Relaxed structures: Fm-3m Au(111) on P4/nmm CaHCl(001)

12 cells of Au(111) on 6 of CaHCl(001), with [10-1] along [120]; the film is strained by +3.0% and −3.8% in the plane and +0.6% along its normal. The learned potential PET-MAD placed the film on the substrate, for up to three pairs of terminations. DFT then relaxed up to 6 Å on each side of the interface, with the rest of the substrate held and the rest of the film rigid, and the same atoms of each slab alone.

The interface (Au60Ca36Cl36H36), relaxed in r2SCAN+rVV10:
168
Lattice="3.8077 7.6155 0 -7.6155 7.6155 0 0 0 44.8" pbc="T T F"
Cl -1.902 3.813 6.85
Cl 1.905 3.813 6.85
Cl -5.71 7.621 6.85
Cl -1.902 7.621 6.85
Cl 1.905 7.621 6.85
Cl -1.902 11.429 6.85
Ca 0.002 1.907 7.998
Ca -3.806 5.715 7.998
Ca 0.002 5.715 7.998
Ca -3.806 9.522 7.998
Ca 0.002 9.522 7.998
Ca -3.806 13.33 7.998
H -0.001 0.002 9.308
H -1.905 1.907 9.307
H -3.809 3.809 9.308
H -0.001 3.809 9.308
H -5.713 5.715 9.307
H -1.905 5.715 9.307
H 1.902 5.715 9.307
H -3.809 7.617 9.308
H -0.001 7.617 9.308
H -5.713 9.523 9.307
H -1.905 9.523 9.307
H -3.809 11.425 9.308
Ca -1.906 3.811 10.619
Ca 1.901 3.81 10.619
Ca -5.714 7.618 10.619
Ca -1.906 7.618 10.619
Ca 1.901 7.618 10.619
Ca -1.906 11.426 10.619
Cl 0 1.904 11.678
Cl -3.808 5.712 11.678
Cl 0 5.712 11.678
Cl -3.808 9.519 11.678
Cl 0 9.519 11.678
Cl -3.808 13.327 11.678
Cl -1.904 3.808 13.722
Cl 1.904 3.808 13.722
Cl -5.712 7.615 13.722
Cl -1.904 7.615 13.722
Cl 1.904 7.615 13.722
Cl -1.904 11.423 13.722
Ca 0 1.904 14.782
Ca -3.808 5.712 14.782
Ca 0 5.712 14.782
Ca -3.808 9.519 14.782
Ca 0 9.519 14.782
Ca -3.808 13.327 14.782
H 0 0 16.104
H -1.904 1.904 16.104
H -3.808 3.808 16.104
H 0 3.808 16.104
H -5.712 5.712 16.104
H -1.904 5.712 16.104
H 1.904 5.712 16.104
H -3.808 7.615 16.104
H 0 7.615 16.104
H -5.712 9.519 16.104
H -1.904 9.519 16.104
H -3.808 11.423 16.104
Ca -1.904 3.808 17.426
Ca 1.904 3.808 17.426
Ca -5.712 7.615 17.426
Ca -1.904 7.615 17.426
Ca 1.904 7.615 17.426
Ca -1.904 11.423 17.426
Cl 0 1.904 18.486
Cl -3.808 5.712 18.486
Cl 0 5.712 18.486
Cl -3.808 9.519 18.486
Cl 0 9.519 18.486
Cl -3.808 13.327 18.486
Cl -1.904 3.808 20.53
Cl 1.904 3.808 20.53
Cl -5.712 7.615 20.53
Cl -1.904 7.615 20.53
Cl 1.904 7.615 20.53
Cl -1.904 11.423 20.53
Ca 0 1.904 21.576
Ca -3.808 5.712 21.58
Ca -0.001 5.713 21.577
Ca -3.808 9.52 21.576
Ca 0 9.52 21.58
Ca -3.807 13.328 21.578
H -0.001 0.003 22.888
H -1.901 1.906 22.894
H -3.808 3.807 22.891
H -0.001 3.808 22.892
H -1.903 5.711 22.89
H 1.903 5.713 22.886
H -3.808 7.618 22.889
H 0 7.617 22.888
H -5.712 9.521 22.889
H -1.907 9.521 22.894
H -3.806 11.422 22.891
H -1.905 13.326 22.89
Ca -1.905 3.81 24.19
Ca 1.904 3.812 24.181
Ca -5.712 7.615 24.184
Ca -1.903 7.615 24.186
Ca 1.903 7.615 24.185
Ca -1.903 11.425 24.19
Cl 0.009 1.902 25.301
Cl -3.806 5.714 25.289
Cl 0.001 5.719 25.293
Cl -3.816 9.517 25.3
Cl 0 9.518 25.295
Cl -3.812 13.332 25.29
Au 0.506 1.66 28.371
Au -3.949 4.203 28.379
Au -1.106 4.199 28.375
Au 1.771 4.197 28.371
Au -5.537 6.743 28.369
Au -2.663 6.741 28.369
Au 0.182 6.741 28.371
Au 3.021 6.742 28.369
Au -4.265 9.277 28.372
Au -1.412 9.275 28.373
Au 1.459 9.272 28.373
Au -2.977 11.816 28.374
Au -0.922 2.539 30.756
Au -2.514 5.082 30.759
Au 0.343 5.077 30.755
Au -6.957 7.618 30.752
Au -4.096 7.62 30.752
Au -1.239 7.618 30.754
Au 1.612 7.616 30.754
Au -5.684 10.154 30.753
Au -2.83 10.157 30.756
Au 0.029 10.157 30.758
Au -4.415 12.695 30.755
Au -1.56 12.699 30.759
Au -0.776 0.888 33.121
Au -2.363 3.426 33.121
Au 0.493 3.426 33.121
Au -3.949 5.965 33.121
Au -1.094 5.965 33.121
Au 1.762 5.965 33.121
Au -5.536 8.504 33.121
Au -2.68 8.504 33.121
Au 0.176 8.504 33.121
Au -4.267 11.042 33.121
Au -1.411 11.042 33.121
Au -2.997 13.581 33.121
Au 0.61 1.736 35.507
Au -3.833 4.274 35.507
Au -0.977 4.274 35.507
Au 1.879 4.274 35.507
Au -5.419 6.813 35.507
Au -2.564 6.813 35.507
Au 0.292 6.813 35.507
Au 3.148 6.813 35.507
Au -4.15 9.351 35.507
Au -1.294 9.351 35.507
Au 1.562 9.351 35.507
Au -2.881 11.89 35.507
Au -0.855 2.593 37.954
Au -2.441 5.131 37.954
Au 0.414 5.131 37.954
Au -6.884 7.67 37.954
Au -4.028 7.67 37.954
Au -1.172 7.669 37.954
Au 1.683 7.669 37.954
Au -5.615 10.208 37.954
Au -2.759 10.208 37.954
Au 0.097 10.208 37.954
Au -4.345 12.746 37.954
Au -1.49 12.746 37.954

The strained slab of Fm-3m Au(111) alone (Au60), relaxed in r2SCAN+rVV10:
60
Lattice="3.8077 7.6155 0 -7.6155 7.6155 0 0 0 23.04" pbc="T T F"
Au 0.495 1.663 6.771
Au -3.947 4.204 6.771
Au -1.091 4.204 6.771
Au 1.765 4.202 6.772
Au -5.536 6.74 6.771
Au -2.68 6.743 6.771
Au 0.176 6.743 6.771
Au 3.032 6.741 6.771
Au -4.264 9.278 6.771
Au -1.408 9.281 6.771
Au 1.448 9.281 6.771
Au -2.995 11.817 6.771
Au -0.927 2.543 9.155
Au -2.514 5.082 9.155
Au 0.343 5.082 9.155
Au -6.957 7.619 9.155
Au -4.101 7.619 9.155
Au -1.245 7.62 9.155
Au 1.611 7.62 9.155
Au -5.687 10.158 9.155
Au -2.831 10.158 9.155
Au 0.025 10.158 9.155
Au -4.417 12.696 9.155
Au -1.562 12.696 9.155
Au -0.78 0.883 11.522
Au -2.367 3.421 11.522
Au 0.489 3.421 11.522
Au -3.953 5.96 11.522
Au -1.098 5.96 11.522
Au 1.758 5.96 11.522
Au -5.54 8.498 11.522
Au -2.684 8.498 11.522
Au 0.172 8.498 11.522
Au -4.271 11.037 11.522
Au -1.415 11.037 11.522
Au -3.001 13.575 11.522
Au 0.606 1.731 13.907
Au -3.837 4.269 13.907
Au -0.981 4.269 13.907
Au 1.875 4.269 13.907
Au -5.423 6.808 13.907
Au -2.567 6.808 13.907
Au 0.288 6.808 13.907
Au 3.144 6.808 13.907
Au -4.154 9.346 13.907
Au -1.298 9.346 13.907
Au 1.558 9.346 13.907
Au -2.885 11.885 13.907
Au -0.859 2.588 16.354
Au -2.445 5.126 16.354
Au 0.41 5.126 16.354
Au -6.888 7.665 16.354
Au -4.032 7.665 16.354
Au -1.176 7.665 16.354
Au 1.68 7.665 16.354
Au -5.619 10.203 16.354
Au -2.763 10.203 16.354
Au 0.093 10.203 16.354
Au -4.349 12.742 16.354
Au -1.493 12.741 16.354
